Relaxed surfaces of HfAl2O5 (Cmcm)

Miller indices refer to the conventional cell with roughly a = 3.6 Å, b = 9.6 Å, c = 10.1 Å. A slab's termination, or an adsorbate's site, needn't be the most stable one. Unless it was free, the lattice is the bulk crystal's, which may come from another functional.

A (011) slab (12 Al, 6 Hf and 30 O atoms), relaxed in r2SCAN:
48
Lattice="3.6359 0 0 0 13.9437 0 0 0 25.829" pbc="T T F"
O 0 9.937 7.588
O 1.818 12.591 8.102
Hf 1.818 10.665 8.162
Al 0 8.089 8.387
O 0 6.31 8.467
O 1.818 8.394 8.473
Al 1.818 0.014 9.195
O 1.818 1.88 9.359
O 0 0.239 9.536
Al 0 2.146 9.898
O 1.818 10.451 10.087
O 0 8.271 10.238
Hf 0 5.899 10.325
O 0 3.876 10.498
Al 1.818 8.51 10.487
O 1.818 6.564 10.919
O 1.818 13.118 11.046
O 0 1.723 11.719
Hf 0 13.679 11.709
Al 1.818 11.007 11.794
O 0 11.461 12.072
O 1.818 9.181 12.169
Al 0 3.436 12.343
O 0 5.249 12.859
O 1.818 3.523 12.97
Al 1.818 5.336 13.486
O 0 13.534 13.66
O 1.818 11.255 13.757
Al 0 11.709 14.035
O 1.818 7.049 14.11
Hf 1.818 9.036 14.12
O 0 9.597 14.783
O 0 2.208 14.91
Al 0 0.262 15.342
O 1.818 4.896 15.331
Hf 1.818 2.873 15.504
O 1.818 0.501 15.591
O 0 12.265 15.742
Al 1.818 6.626 15.931
O 1.818 8.533 16.293
O 0 6.892 16.47
Al 0 8.758 16.634
O 0 0.378 17.356
Al 1.818 0.683 17.442
O 1.818 2.462 17.362
O 0 10.125 17.727
Hf 0 12.05 17.667
O 1.818 12.779 18.241

A (110) slab (16 Al, 8 Hf and 40 O atoms), relaxed in r2SCAN with the first 28 atoms held:
64
Lattice="5.0921 0 0 0 10.1946 0 0 0 27.2954" pbc="T T F"
O 0.528 2.549 11.197
Hf 0.818 7.646 11.308
Al 1.281 0.485 11.485
Al 1.281 4.613 11.485
O 2.137 6.247 11.812
O 2.137 9.045 11.812
O 2.855 1.15 12.087
O 2.855 3.948 12.087
Al 3.711 5.582 12.414
Al 3.711 9.71 12.414
Hf 4.174 2.549 12.591
O 4.464 7.646 12.702
O 0.16 0.631 13.003
O 0.16 4.467 13.003
O 3.534 5.728 14.293
O 3.534 9.564 14.293
O 4.322 2.549 14.594
Hf 4.612 7.646 14.705
Al 5.075 0.485 14.881
Al 5.075 4.613 14.881
O 0.839 6.247 15.209
O 0.839 9.045 15.209
O 1.557 1.15 15.483
O 1.557 3.948 15.483
Al 2.413 5.582 15.81
Al 2.413 9.71 15.81
Hf 2.876 2.549 15.987
O 3.166 7.646 16.098
O 1.258 5.726 7.527
O 1.258 9.566 7.527
Hf 2.142 7.646 7.846
O 1.979 2.549 7.872
Al 2.576 0.535 8.245
Al 2.576 4.562 8.245
O 3.541 6.273 8.33
O 3.541 9.019 8.33
O 4.237 1.119 8.588
O 4.237 3.978 8.588
Al 0.002 5.598 8.955
Al 0.002 9.693 8.955
Hf 0.461 2.549 9.122
O 0.817 7.646 9.288
O 1.482 0.63 9.666
O 1.482 4.467 9.666
O 4.832 5.746 10.865
O 4.832 9.545 10.865
O 3.954 0.649 16.431
O 3.954 4.448 16.431
O 2.212 5.728 17.63
O 2.212 9.564 17.63
O 2.877 2.549 18.008
Hf 3.233 7.646 18.174
Al 3.692 0.501 18.341
Al 3.692 4.596 18.341
O 4.549 6.216 18.707
O 4.549 9.075 18.707
O 0.153 1.176 18.965
O 0.153 3.921 18.965
Al 1.118 5.632 19.05
Al 1.118 9.66 19.05
Hf 1.552 2.549 19.449
O 1.715 7.646 19.424
O 2.435 0.629 19.768
O 2.435 4.469 19.768

A (110) slab (24 Al, 12 Hf and 60 O atoms), relaxed in r2SCAN with the first 32 atoms held:
96
Lattice="5.0921 0 0 0 10.1946 0 0 0 34.088" pbc="T T F"
O 3.534 5.728 14.293
O 3.534 9.564 14.293
O 4.322 2.549 14.594
Hf 4.612 7.646 14.705
Al 5.075 0.485 14.881
Al 5.075 4.613 14.881
O 0.839 6.247 15.209
O 0.839 9.045 15.209
O 1.557 1.15 15.483
O 1.557 3.948 15.483
Al 2.413 5.582 15.81
Al 2.413 9.71 15.81
Hf 2.876 2.549 15.987
O 3.166 7.646 16.098
O 3.954 0.631 16.399
O 3.954 4.467 16.399
O 2.236 5.728 17.689
O 2.236 9.564 17.689
O 3.023 2.549 17.99
Hf 3.314 7.646 18.101
Al 3.777 0.485 18.278
Al 3.777 4.613 18.278
O 4.633 6.247 18.605
O 4.633 9.045 18.605
O 0.259 1.15 18.879
O 0.259 3.948 18.879
Al 1.115 5.582 19.207
Al 1.115 9.71 19.207
Hf 1.578 2.549 19.383
O 1.868 7.646 19.494
O 2.656 0.631 19.795
O 2.656 4.467 19.795
O 1.264 5.727 7.537
O 1.264 9.565 7.537
O 1.991 2.549 7.872
Hf 2.148 7.646 7.855
Al 2.58 0.527 8.261
Al 2.58 4.57 8.261
O 3.547 6.277 8.347
O 3.547 9.015 8.347
O 4.242 1.114 8.583
O 4.242 3.984 8.583
Al 0.009 5.6 8.967
Al 0.009 9.692 8.967
Hf 0.461 2.549 9.098
O 0.827 7.646 9.3
O 1.485 0.627 9.682
O 1.485 4.471 9.682
O 4.827 5.749 10.872
O 4.827 9.543 10.872
O 0.495 2.549 11.155
Hf 0.826 7.646 11.32
Al 1.27 0.49 11.517
Al 1.27 4.607 11.517
O 2.128 6.248 11.84
O 2.128 9.044 11.84
O 2.854 1.148 12.099
O 2.854 3.949 12.099
Al 3.711 5.59 12.41
Al 3.711 9.702 12.41
Hf 4.174 2.549 12.576
O 4.465 7.646 12.703
O 0.156 0.624 13.002
O 0.156 4.473 13.002
O 0.942 5.721 21.086
O 0.942 9.571 21.086
O 1.725 2.549 21.385
Hf 2.016 7.646 21.512
Al 2.478 0.493 21.678
Al 2.478 4.605 21.678
O 3.336 6.245 21.989
O 3.336 9.046 21.989
O 4.061 1.151 22.248
O 4.061 3.947 22.248
Al 4.92 5.587 22.571
Al 4.92 9.704 22.571
Hf 0.271 2.549 22.768
O 0.602 7.646 22.933
O 1.362 0.652 23.216
O 1.362 4.445 23.216
O 4.705 5.724 24.406
O 4.705 9.568 24.406
O 0.27 2.549 24.788
Hf 0.637 7.646 24.99
Al 1.089 0.502 25.121
Al 1.089 4.595 25.121
O 1.947 6.211 25.505
O 1.947 9.081 25.505
O 2.643 1.18 25.741
O 2.643 3.917 25.741
Al 3.61 5.625 25.827
Al 3.61 9.667 25.827
Hf 4.042 2.549 26.233
O 4.198 7.646 26.216
O 4.926 0.63 26.551
O 4.926 4.467 26.551
